Relaxed structures from a DFT study of a Ga dangling bond (backed by three N) near the interface of SiO2 on GaN(1-100)

They can include metastable forms and reference structures, such as a clean host or a free molecule. Learned potentials proposed many of the starting structures, and made any amorphous part.

A periodic cell (Ga80H3N80O70Si35, charge +1), relaxed in HSE06:
268
Lattice="12.7344 0 0 0 10.3688 0 -0.7418 0.9081 25.2844" pbc="T T T"
N 10.895 4.697 0.43
Ga 10.905 2.722 0.602
N 4.571 4.83 0.631
Ga 1.394 8.037 0.597
N 1.461 10.027 0.608
Ga 1.404 2.786 0.694
N 7.714 4.603 0.71
N 1.395 4.739 0.68
Ga 10.932 7.929 0.66
Ga 7.738 8.011 0.704
N 10.852 9.883 0.651
Ga 4.591 2.872 0.807
Ga 4.551 8.05 0.81
N 4.619 10.004 0.839
Ga 7.73 2.689 0.947
N 7.695 9.98 0.916
Ga 12.519 0.23 1.498
Ga 9.338 5.356 1.549
Ga 12.482 5.418 1.475
N 12.511 2.18 1.584
Ga 2.968 5.472 1.595
N 9.343 7.304 1.636
N 12.553 7.37 1.593
Ga 9.347 0.204 1.724
Ga 2.984 0.273 1.695
N 9.403 2.149 1.733
N 2.981 2.224 1.694
Ga 6.168 5.417 1.652
N 2.917 7.413 1.677
N 6.158 7.361 1.695
Ga 6.145 0.26 1.842
N 6.111 2.199 1.841
Ga 12.511 2.815 3.419
N 2.972 4.803 3.443
N 9.349 4.767 3.428
N 12.506 4.779 3.36
Ga 12.534 7.999 3.425
N 12.529 9.964 3.384
Ga 2.968 2.846 3.507
Ga 9.372 2.814 3.524
N 6.153 4.795 3.501
Ga 2.941 8.016 3.502
Ga 6.159 7.991 3.526
Ga 9.352 7.963 3.468
N 9.353 9.921 3.532
N 2.966 9.974 3.509
Ga 6.149 2.845 3.611
N 6.148 9.941 3.62
Ga 1.353 5.421 4.341
Ga 10.947 5.411 4.348
Ga 1.353 0.241 4.373
Ga 10.964 0.215 4.381
N 1.357 2.198 4.39
N 10.963 2.172 4.42
Ga 4.548 5.435 4.402
Ga 7.77 5.413 4.391
N 1.357 7.373 4.423
N 4.539 7.381 4.434
N 7.764 7.358 4.428
N 10.96 7.361 4.397
Ga 4.54 0.239 4.459
Ga 7.772 0.22 4.452
N 4.537 2.194 4.469
N 7.775 2.179 4.457
Ga 1.364 2.829 6.22
Ga 10.943 2.822 6.238
N 1.366 4.785 6.203
N 4.56 4.79 6.25
N 7.764 4.778 6.242
N 10.939 4.779 6.211
Ga 10.956 7.999 6.233
N 1.37 9.967 6.226
N 10.953 9.954 6.233
Ga 4.554 2.836 6.276
Ga 7.77 2.824 6.272
Ga 1.371 8.009 6.251
Ga 4.548 8.009 6.267
Ga 7.762 8.001 6.257
N 4.547 9.961 6.287
N 7.763 9.953 6.283
Ga 2.952 5.426 7.138
Ga 12.52 5.419 7.148
N 2.952 2.189 7.161
N 6.164 2.189 7.175
N 9.359 2.185 7.192
N 12.523 2.184 7.168
Ga 6.168 5.42 7.151
Ga 9.359 5.413 7.156
N -0.198 7.372 7.213
N 2.953 7.38 7.214
N 6.15 7.37 7.174
N 9.367 7.366 7.166
Ga -0.207 10.598 7.154
Ga 2.949 10.604 7.16
Ga 6.158 10.601 7.153
Ga 9.367 10.598 7.157
Ga -0.225 2.833 8.982
Ga 2.963 2.836 8.971
Ga 6.175 2.838 8.992
Ga 9.348 2.83 9.021
N -0.215 4.788 9.003
N 2.956 4.791 8.983
N 6.172 4.789 9.004
N 9.356 4.779 9.009
Ga 6.153 8.002 9.002
Ga 9.372 8.007 8.99
N -0.207 9.954 9.004
N 2.96 9.967 9.014
N 6.158 9.955 8.988
N 9.359 9.965 8.998
Ga -0.186 8.001 9.057
Ga 2.957 8.014 9.058
N 1.374 2.171 9.881
N 4.569 2.179 9.884
Ga 4.561 5.436 9.874
Ga 7.772 5.4 9.943
Ga 1.372 5.451 9.912
N 7.766 7.353 9.873
Ga 1.361 10.581 9.906
Ga 4.581 10.593 9.869
Ga 7.75 10.621 9.874
Ga 10.943 10.605 9.914
N 7.744 2.208 9.962
N 10.938 2.195 9.951
Ga 10.932 5.407 9.957
N 4.554 7.388 9.986
N 10.954 7.361 9.963
N 1.401 7.4 10.093
Ga 1.354 2.888 11.643
Ga 4.589 2.866 11.669
N 1.367 4.833 11.731
N 4.562 4.806 11.688
Ga 7.774 8.026 11.653
N 4.56 9.942 11.747
N 10.958 9.947 11.734
N 7.726 9.974 11.673
Ga 7.728 2.835 11.817
Ga 10.939 2.848 11.782
N 7.789 4.776 11.815
N 10.913 4.793 11.815
Ga 4.584 7.984 11.844
Ga 10.955 7.995 11.781
N 1.392 9.917 11.807
Ga 1.407 7.97 12.021
Ga 2.982 10.7 12.381
N 2.958 2.209 12.531
N -0.16 2.142 12.621
N 9.343 2.141 12.648
N 6.248 7.331 12.63
Ga 9.33 10.578 12.593
N 6.099 2.14 12.733
Ga 2.987 5.4 12.671
Ga 6.154 5.372 12.671
N 9.319 7.425 12.658
Ga -0.228 10.552 12.72
Ga 6.179 10.556 12.685
Ga -0.218 5.362 12.771
Ga 9.349 5.445 12.822
N -0.242 7.319 12.92
N 3.097 7.37 13.085
H 9.373 2.407 13.632
Si 2.896 2.836 14.193
O 2.889 4.411 14.16
O 5.93 4.398 14.189
O 6.09 9.548 14.194
O 9.142 9.78 14.187
Si 0.045 2.743 14.257
Si 5.75 2.824 14.344
O -0.132 4.325 14.262
Si 6.368 7.978 14.273
Si 9.211 8.188 14.262
O -0.182 9.61 14.276
Si 12.153 8.081 14.529
O 9.514 5.077 14.595
O 1.517 2.229 14.769
O 4.268 2.282 14.809
Si 3.607 7.518 14.863
O 7.823 7.609 14.897
O 10.605 7.787 14.938
O 5.184 7.128 14.969
O 11.649 1.925 15.056
O 6.657 2.158 15.457
O 3.603 9.009 15.557
O 2.811 6.481 15.795
O 0.148 7.39 15.775
Si 9.382 4.737 16.163
O 7.913 4.157 16.447
Si 11.373 2.31 16.603
O 10.402 3.564 16.591
Si 7.284 2.741 16.827
O 8.262 1.523 17.142
O 0.049 2.726 17.249
Si 3.86 9.237 17.195
O 9.61 5.887 17.267
O 10.781 1.052 17.407
Si 2.776 6.456 17.435
Si 0.082 7.613 17.396
O 0.362 9.194 17.581
O 2.74 10.339 17.568
O 3.634 7.766 17.842
O 1.252 6.631 17.931
O 5.242 9.702 17.925
O 6.331 3.038 18.072
O 3.419 5.148 18.115
Si 9.368 1.099 18.197
O 11.475 7.298 18.206
Si 1.425 10.018 18.461
Si 10.11 6.556 18.646
Si 0.447 2.533 18.805
O 9.035 10.035 18.767
O 0.831 0.996 19.071
O 1.655 3.506 19.087
O 8.93 7.53 19.145
O 9.426 2.247 19.333
O 4.165 2.875 19.346
Si 3.109 4.082 19.311
Si 5.743 2.612 19.506
Si 5.61 9.898 19.53
O 1.866 9.019 19.623
O 11.957 2.96 19.741
O 6.038 1.062 19.774
Si 8.538 8.932 19.817
O 10.432 5.623 19.949
O 6.917 9.024 19.967
Si 10.614 2.408 20.426
O 4.303 9.622 20.463
O 6.384 3.435 20.748
O 3.13 4.743 20.771
Si 2.925 8.817 20.806
O 3.362 7.288 20.902
O 10.916 0.927 20.954
O 8.173 5.327 21.172
O 5.495 5.841 21.23
O 9.399 9.145 21.191
Si 9.772 5.086 21.337
O 10.113 3.508 21.485
Si 3.896 5.927 21.516
Si 6.696 4.798 21.553
O 12.044 8.997 21.773
Si 10.704 9.928 21.783
O 2.046 9.182 22.1
O 10.351 5.762 22.724
Si 0.577 9.301 22.777
O 3.489 5.816 23.09
O 0.308 10.881 23.121
O 6.703 4.681 23.175
O 10.513 10.429 23.3
O 8.206 11.037 23.843
O 2.626 0.879 23.86
O 5.424 11.062 23.904
O 8.274 6.602 23.968
Si 9.88 6.46 24.117
O 5.632 6.815 24.15
O 0.565 8.439 24.14
Si 9.74 1.03 24.291
Si 1.094 1.284 24.268
Si 6.902 5.851 24.263
O 10.085 2.592 24.379
O 0.791 2.845 24.379
Si 4.04 6.621 24.367
O 10.447 7.916 24.386
Si 4.027 1.292 24.512
O 3.478 8.096 24.53
H 7.042 8.724 24.475
Si 6.855 1.163 24.556
O 4.069 2.884 24.555
O 6.942 2.734 24.672
H 0.684 5.979 24.998

A periodic cell (Ga80H3N80O70Si35, net moment 1 μB), relaxed in HSE06:
268
Lattice="12.7344 0 0 0 10.3688 0 -0.7418 0.9081 25.2844" pbc="T T T"
N 10.896 4.701 0.424
Ga 10.906 2.727 0.601
N 4.573 4.835 0.631
Ga 1.394 8.043 0.602
N 1.462 10.034 0.607
Ga 1.405 2.792 0.695
N 7.714 4.608 0.704
N 1.396 4.745 0.677
Ga 10.933 7.934 0.66
Ga 7.738 8.016 0.703
N 10.852 9.888 0.651
Ga 4.593 2.877 0.809
Ga 4.551 8.055 0.81
N 4.621 10.01 0.835
Ga 7.732 2.695 0.947
N 7.697 9.986 0.912
Ga 12.52 0.236 1.502
Ga 9.339 5.361 1.549
Ga 12.484 5.422 1.476
N 12.511 2.186 1.58
Ga 2.969 5.478 1.598
N 9.343 7.31 1.631
N 12.552 7.375 1.59
Ga 9.348 0.21 1.726
Ga 2.986 0.279 1.697
N 2.982 2.23 1.69
N 9.404 2.154 1.729
Ga 6.17 5.423 1.654
N 2.919 7.419 1.674
N 6.159 7.366 1.691
Ga 6.146 0.266 1.842
N 6.113 2.204 1.838
Ga 12.512 2.82 3.42
N 2.973 4.807 3.438
N 9.35 4.772 3.421
N 12.506 4.783 3.354
Ga 12.534 8.004 3.427
N 12.529 9.969 3.379
Ga 9.373 2.819 3.524
Ga 2.968 2.851 3.508
N 6.154 4.799 3.496
Ga 2.942 8.021 3.504
Ga 6.159 7.995 3.528
Ga 9.352 7.967 3.47
N 9.354 9.926 3.528
N 2.966 9.979 3.503
Ga 6.15 2.849 3.611
N 6.149 9.946 3.614
Ga 1.353 5.425 4.343
Ga 10.947 5.415 4.35
Ga 1.354 0.245 4.375
Ga 10.965 0.219 4.384
N 1.358 2.202 4.383
N 7.776 2.184 4.45
N 10.963 2.177 4.414
Ga 4.549 5.439 4.404
Ga 7.77 5.418 4.393
N 1.357 7.376 4.415
N 4.54 7.384 4.426
N 7.765 7.362 4.423
N 10.959 7.366 4.391
Ga 4.54 0.243 4.461
Ga 7.772 0.224 4.455
N 4.538 2.199 4.461
Ga 1.365 2.83 6.222
Ga 10.944 2.824 6.24
N 1.366 4.787 6.194
N 4.561 4.791 6.241
N 7.764 4.781 6.234
N 10.939 4.781 6.202
Ga 10.958 8.003 6.235
N 1.37 9.969 6.216
N 10.955 9.958 6.226
Ga 4.554 2.837 6.277
Ga 7.769 2.826 6.273
Ga 1.372 8.012 6.252
Ga 4.547 8.012 6.268
Ga 7.761 8.004 6.26
N 4.546 9.963 6.277
N 7.763 9.956 6.277
N 2.952 2.19 7.15
Ga 2.952 5.427 7.14
Ga 12.52 5.42 7.149
N 6.164 2.191 7.165
N 9.359 2.187 7.184
N 12.522 2.186 7.159
Ga 6.167 5.421 7.152
Ga 9.359 5.415 7.155
N -0.197 7.373 7.205
N 2.954 7.379 7.202
N 6.15 7.372 7.166
N 9.368 7.367 7.158
Ga -0.203 10.599 7.162
Ga 2.949 10.603 7.166
Ga 6.153 10.601 7.161
Ga 9.367 10.598 7.158
Ga -0.22 2.828 8.984
Ga 2.962 2.829 8.972
Ga 6.168 2.833 8.994
Ga 9.347 2.827 9.022
N -0.217 4.785 8.992
N 2.956 4.787 8.971
N 6.173 4.786 8.992
N 9.356 4.778 8.998
Ga 6.146 8.009 9.004
Ga 9.373 8.009 8.989
N -0.199 9.958 8.995
N 2.958 9.962 8.995
N 6.15 9.959 8.981
N 9.358 9.965 8.989
Ga -0.177 8.009 9.058
Ga 2.957 8.016 9.058
N 1.373 2.169 9.866
N 4.568 2.178 9.868
N 10.937 2.193 9.941
Ga 1.373 5.445 9.911
Ga 4.559 5.429 9.875
Ga 7.771 5.399 9.936
N 7.766 7.352 9.861
Ga 1.386 10.573 9.946
Ga 4.555 10.586 9.906
Ga 7.742 10.616 9.872
Ga 10.95 10.601 9.91
N 7.744 2.205 9.951
Ga 10.933 5.405 9.951
N 4.553 7.379 9.975
N 10.955 7.36 9.952
N 1.402 7.391 10.079
Ga 1.381 2.857 11.644
Ga 7.772 8.028 11.645
Ga 4.556 2.833 11.669
N 1.364 4.822 11.719
N 4.563 4.792 11.678
N 4.551 9.943 11.722
N 10.952 9.946 11.724
N 7.728 9.973 11.668
Ga 7.718 2.828 11.813
Ga 10.945 2.841 11.778
N 7.79 4.77 11.798
N 10.91 4.79 11.804
Ga 4.581 8.012 11.836
Ga 10.96 7.998 11.774
N 1.389 9.92 11.776
Ga 1.413 8 12.014
N 2.955 2.211 12.529
N -0.162 2.138 12.614
N 9.341 2.14 12.638
N 6.25 7.325 12.614
N 9.32 7.418 12.646
Ga 9.329 10.575 12.588
N 6.096 2.135 12.724
Ga 2.987 5.395 12.658
Ga 6.148 5.368 12.65
Ga -0.201 10.539 12.694
Ga 6.143 10.541 12.661
Ga -0.21 5.36 12.751
Ga 9.346 5.438 12.808
Ga 2.98 10.576 12.771
N -0.242 7.315 12.909
N 3.101 7.359 13.084
H 9.369 2.408 13.621
Si 0.045 2.751 14.243
Si 2.897 2.85 14.166
O 2.885 4.433 14.161
O 5.973 4.402 14.178
O 6.113 9.54 14.184
O 9.159 9.768 14.183
Si 5.755 2.831 14.328
O -0.169 4.331 14.25
Si 6.373 7.968 14.255
Si 9.214 8.175 14.251
O -0.228 9.609 14.268
Si 12.145 8.073 14.512
O 9.477 5.054 14.588
O 1.513 2.276 14.78
O 4.274 2.335 14.821
Si 3.617 7.514 14.856
O 7.827 7.596 14.887
O 10.601 7.754 14.933
O 5.193 7.113 14.953
O 11.652 1.932 15.056
O 6.67 2.163 15.441
O 3.64 8.976 15.61
O 2.828 6.483 15.811
O 0.15 7.393 15.765
Si 9.365 4.734 16.157
O 7.902 4.16 16.489
Si 11.369 2.317 16.595
O 10.386 3.562 16.593
Si 7.27 2.734 16.821
O 8.246 1.517 17.154
Si 3.877 9.209 17.227
O 0.034 2.74 17.263
O 9.61 5.89 17.256
O 10.776 1.059 17.406
Si 2.781 6.449 17.442
Si 0.088 7.608 17.38
O 0.38 9.186 17.581
O 2.769 10.324 17.609
O 1.25 6.62 17.927
O 3.632 7.748 17.898
O 5.261 9.675 17.958
O 6.301 3.01 18.065
O 3.415 5.135 18.128
Si 9.365 1.105 18.196
O 11.48 7.301 18.198
Si 1.433 10.01 18.468
Si 10.114 6.559 18.631
Si 0.44 2.528 18.808
O 9.04 10.045 18.786
O 0.824 0.99 19.065
O 1.65 3.494 19.105
O 8.936 7.536 19.14
O 9.425 2.254 19.334
Si 3.103 4.072 19.321
O 4.156 2.863 19.373
Si 5.737 2.601 19.509
Si 5.617 9.887 19.556
O 1.852 9.023 19.65
O 6.035 1.055 19.802
O 11.96 2.955 19.761
Si 8.547 8.932 19.825
O 10.429 5.627 19.94
O 6.929 9.021 19.999
Si 10.608 2.411 20.429
O 4.308 9.609 20.489
O 6.389 3.438 20.738
O 3.122 4.735 20.783
Si 2.922 8.813 20.819
O 3.347 7.281 20.918
O 10.903 0.931 20.965
O 8.168 5.338 21.165
O 5.486 5.838 21.23
O 9.41 9.133 21.2
Si 9.768 5.095 21.329
O 10.103 3.516 21.484
Si 6.694 4.801 21.546
Si 3.889 5.921 21.523
O 12.051 9.003 21.776
Si 10.706 9.928 21.789
O 2.053 9.183 22.12
O 10.348 5.771 22.716
Si 0.58 9.307 22.783
O 3.488 5.811 23.099
O 0.31 10.888 23.122
O 6.705 4.684 23.169
O 10.517 10.428 23.307
O 8.209 11.044 23.838
O 2.627 0.891 23.858
O 5.426 11.072 23.9
O 8.273 6.605 23.961
Si 9.879 6.465 24.113
O 5.633 6.817 24.142
O 0.561 8.445 24.145
Si 9.742 1.034 24.293
Si 1.095 1.292 24.27
Si 6.902 5.853 24.259
O 10.088 2.596 24.375
O 0.79 2.853 24.377
Si 4.041 6.623 24.37
O 10.443 7.921 24.383
Si 4.029 1.3 24.511
O 3.482 8.1 24.527
H 7.04 8.732 24.472
Si 6.858 1.169 24.555
O 4.073 2.893 24.554
O 6.946 2.741 24.669
H 0.686 5.986 24.995

A periodic cell (Ga80H3N80O70Si35, charge -1), relaxed in HSE06:
268
Lattice="12.7344 0 0 0 10.3688 0 -0.7418 0.9081 25.2844" pbc="T T T"
N 10.896 4.706 0.417
Ga 10.907 2.731 0.598
N 4.575 4.84 0.631
Ga 1.394 8.049 0.608
N 10.853 9.893 0.647
N 1.464 10.04 0.604
Ga 1.405 2.798 0.695
N 7.715 4.613 0.699
N 1.397 4.75 0.673
Ga 10.934 7.938 0.658
Ga 7.739 8.021 0.7
Ga 4.595 2.882 0.809
Ga 4.552 8.058 0.808
N 4.622 10.014 0.828
Ga 7.733 2.7 0.945
N 7.698 9.991 0.904
Ga 12.521 0.241 1.503
Ga 9.34 5.365 1.548
Ga 12.485 5.426 1.477
N 12.512 2.191 1.575
Ga 2.969 5.482 1.6
N 9.343 7.314 1.625
N 12.551 7.38 1.587
Ga 9.348 0.215 1.724
Ga 2.988 0.284 1.696
N 2.984 2.235 1.685
N 9.405 2.159 1.723
Ga 6.171 5.428 1.656
N 2.92 7.424 1.671
N 6.161 7.371 1.685
Ga 6.147 0.27 1.839
N 6.114 2.209 1.833
N 12.506 4.787 3.347
Ga 12.512 2.823 3.42
N 2.973 4.81 3.433
N 9.35 4.775 3.414
Ga 12.533 8.007 3.428
N 12.529 9.972 3.372
Ga 9.373 2.822 3.523
Ga 2.968 2.854 3.509
N 6.155 4.802 3.49
Ga 2.943 8.024 3.505
Ga 6.16 7.999 3.527
Ga 9.352 7.971 3.469
N 9.353 9.929 3.518
N 2.967 9.982 3.496
Ga 6.15 2.852 3.611
N 6.149 9.949 3.606
Ga 1.354 5.427 4.345
Ga 10.947 5.418 4.35
Ga 1.355 0.247 4.376
Ga 10.964 0.221 4.382
N 1.358 2.204 4.375
N 7.777 2.187 4.442
N 10.962 2.18 4.406
Ga 4.549 5.441 4.405
Ga 7.77 5.421 4.393
N 1.357 7.379 4.408
N 4.541 7.386 4.418
N 7.765 7.365 4.415
N 10.958 7.368 4.383
Ga 4.54 0.245 4.461
Ga 7.772 0.226 4.453
N 4.539 2.201 4.454
Ga 1.365 2.83 6.224
Ga 10.943 2.825 6.24
N 1.365 4.786 6.186
N 4.56 4.79 6.233
N 7.764 4.781 6.225
N 10.938 4.782 6.193
Ga 10.959 8.005 6.237
N 1.369 9.969 6.205
N 10.952 9.959 6.213
Ga 4.552 2.836 6.279
Ga 7.768 2.826 6.274
Ga 1.372 8.013 6.253
Ga 4.547 8.013 6.269
Ga 7.76 8.006 6.261
N 4.546 9.963 6.267
N 7.764 9.957 6.264
N 2.951 2.188 7.141
N 12.52 2.186 7.149
Ga 2.952 5.425 7.142
N 9.368 7.367 7.15
N 6.164 2.191 7.155
N 9.358 2.187 7.176
Ga 6.166 5.42 7.154
Ga 9.359 5.415 7.155
Ga 12.52 5.42 7.15
N -0.199 7.372 7.195
N 2.954 7.377 7.189
N 6.151 7.37 7.157
Ga -0.205 10.598 7.159
Ga 2.948 10.6 7.171
Ga 6.153 10.6 7.16
Ga 9.366 10.598 7.158
Ga -0.218 2.821 8.987
Ga 2.96 2.818 8.977
Ga 6.162 2.825 8.997
Ga 9.345 2.824 9.024
N -0.221 4.78 8.982
N 2.954 4.777 8.962
N 6.174 4.779 8.982
N 9.356 4.775 8.988
Ga 6.14 8.011 9.006
Ga 9.374 8.009 8.989
N -0.206 9.958 8.974
N 2.955 9.957 8.983
N 6.153 9.957 8.962
N 9.356 9.963 8.979
Ga -0.172 8.013 9.061
Ga 2.957 8.014 9.059
N 1.369 2.163 9.857
N 4.567 2.17 9.858
N 7.742 2.2 9.944
N 10.934 2.19 9.934
Ga 1.373 5.439 9.909
Ga 4.558 5.422 9.875
Ga 7.769 5.396 9.932
Ga 10.933 5.403 9.948
N 7.766 7.349 9.851
N 10.956 7.358 9.944
Ga 4.547 10.573 9.926
Ga 7.736 10.609 9.872
Ga 10.952 10.595 9.908
N 4.552 7.366 9.958
Ga 1.387 10.561 9.965
N 1.403 7.379 10.062
Ga 1.394 2.839 11.648
Ga 7.769 8.031 11.64
Ga 4.532 2.809 11.673
N 1.354 4.82 11.711
N 4.57 4.784 11.668
N 1.341 9.9 11.743
N 4.576 9.922 11.696
N 10.935 9.947 11.716
N 7.733 9.972 11.665
Ga 7.708 2.818 11.812
Ga 10.945 2.835 11.778
N 7.792 4.762 11.784
N 10.905 4.785 11.794
Ga 4.579 8.026 11.829
Ga 10.964 8.004 11.77
Ga 1.418 8.019 12.014
N 2.949 2.26 12.536
N -0.168 2.138 12.613
N 9.337 2.137 12.635
Ga 2.987 5.385 12.65
Ga 6.146 5.365 12.636
N 6.256 7.315 12.601
N 9.321 7.41 12.637
Ga 6.115 10.526 12.646
Ga 9.324 10.569 12.59
N 6.094 2.13 12.721
Ga -0.21 5.362 12.739
Ga -0.193 10.528 12.68
Ga 9.342 5.432 12.798
N -0.248 7.311 12.909
N 3.103 7.342 13.077
Ga 2.957 10.455 13.121
H 9.364 2.412 13.616
Si 0.042 2.763 14.235
Si 2.895 2.882 14.153
O -0.209 4.339 14.243
O 6.018 4.404 14.171
O 2.879 4.473 14.183
Si 6.378 7.954 14.239
Si 9.213 8.159 14.244
O 6.146 9.528 14.18
O 9.169 9.752 14.185
Si 5.756 2.839 14.317
O -0.297 9.612 14.266
Si 12.127 8.068 14.502
O 9.455 5.03 14.583
O 1.507 2.332 14.796
O 4.276 2.394 14.836
Si 3.624 7.525 14.847
O 5.196 7.096 14.931
O 7.829 7.574 14.882
O 10.591 7.717 14.937
O 11.655 1.939 15.061
O 6.672 2.163 15.435
O 3.703 8.948 15.678
O 2.834 6.508 15.827
O 0.147 7.404 15.762
Si 9.356 4.729 16.153
O 7.897 4.159 16.519
Si 11.369 2.321 16.592
O 10.377 3.561 16.605
Si 7.262 2.727 16.816
O 8.241 1.512 17.159
O 0.025 2.75 17.277
O 9.609 5.891 17.251
Si 3.903 9.182 17.276
O 10.777 1.063 17.412
Si 2.781 6.45 17.449
Si 0.093 7.61 17.372
O 0.4 9.183 17.59
O 2.804 10.31 17.66
O 1.245 6.615 17.929
O 3.63 7.731 17.963
O 5.287 9.646 18.01
O 6.292 2.985 18.066
O 3.408 5.124 18.13
Si 9.366 1.109 18.195
O 11.481 7.311 18.195
Si 1.448 10.006 18.483
Si 10.116 6.565 18.618
Si 0.438 2.524 18.814
O 9.038 10.056 18.805
O 0.824 0.987 19.066
O 1.649 3.486 19.124
O 8.939 7.542 19.136
O 9.426 2.259 19.335
Si 3.102 4.067 19.323
O 4.155 2.857 19.389
Si 5.736 2.593 19.515
Si 5.629 9.88 19.598
O 1.843 9.03 19.685
O 6.035 1.053 19.838
O 11.966 2.951 19.78
Si 8.557 8.932 19.836
O 10.429 5.633 19.934
O 6.944 9.022 20.048
Si 10.605 2.414 20.432
O 4.316 9.602 20.529
O 6.393 3.444 20.735
O 3.123 4.731 20.787
Si 2.924 8.813 20.84
O 3.337 7.279 20.939
O 10.895 0.935 20.974
O 8.168 5.349 21.162
O 5.485 5.842 21.23
O 9.427 9.121 21.208
Si 9.768 5.103 21.321
O 10.098 3.524 21.483
Si 6.695 4.806 21.542
Si 3.887 5.916 21.528
O 12.06 9.008 21.779
Si 10.714 9.929 21.794
O 2.063 9.184 22.146
O 10.349 5.779 22.71
Si 0.584 9.311 22.792
O 3.491 5.801 23.105
O 0.312 10.893 23.124
O 6.707 4.688 23.165
O 10.522 10.428 23.312
O 8.211 11.052 23.831
O 2.629 0.904 23.853
O 5.427 11.081 23.893
O 8.273 6.608 23.953
Si 9.878 6.47 24.109
O 5.633 6.82 24.135
O 0.555 8.448 24.151
Si 9.744 1.038 24.293
Si 1.097 1.3 24.271
Si 6.903 5.857 24.256
O 10.09 2.6 24.37
O 0.79 2.861 24.374
Si 4.043 6.624 24.371
O 10.44 7.926 24.378
Si 6.86 1.176 24.55
Si 4.031 1.308 24.508
O 3.484 8.101 24.524
H 7.038 8.738 24.468
O 4.077 2.9 24.551
O 6.95 2.747 24.664
H 0.687 5.992 24.993
